Relaxed structures: AuZnInSe3

The Zn and In atoms of AuZnInSe3 were arranged in different patterns on the sites that they share. All patterns used one cell of 12 atoms with 4 of these sites, and the atoms and the lattice relaxed.

AuZnInSe3 (P1), relaxed in PBEsol (VASP):
12
Lattice="6.8704 -2.0846 -0.008 4.3391 2.0851 5.3289 -2.5318 -4.1705 5.3372" pbc="T T T"
In 3.642 0 1.795
Se 1.086 0 2.334
Zn 0.502 -2.085 3.528
Zn 7.373 0.001 3.52
Se 5 -4.17 3.988
Se 5.001 0 3.988
Au -2.485 -4.17 5.332
Au 4.385 -2.085 5.324
Se 8.641 0 5.647
Se 1.77 -2.086 5.655
In 7.981 -2.085 7.124
Se 5.425 -2.085 7.663

AuZnInSe3 (Cm), P1 order with 57% unlike pairs, relaxed in PBEsol (VASP):
{"group": "Cm", "cell": {"a": 7.204, "b": 12.39, "c": 7.29, "beta": 111.02}, "sites": [["Au", "2a", 0.0348, 0, 0.9153], ["Au", "2a", 0.4045, 0, 0.5943], ["In", "4b", 0.4973, 0.3317, 0.4916], ["Se", "2a", 0.0904, 0, 0.3235], ["Se", "2a", 0.1587, 0.5, 0.9163], ["Se", "4b", 0.1084, 0.3454, 0.3667], ["Se", "4b", 0.1472, 0.1843, 0.8768], ["Zn", "4b", 0.0127, 0.3406, 0.005]]}
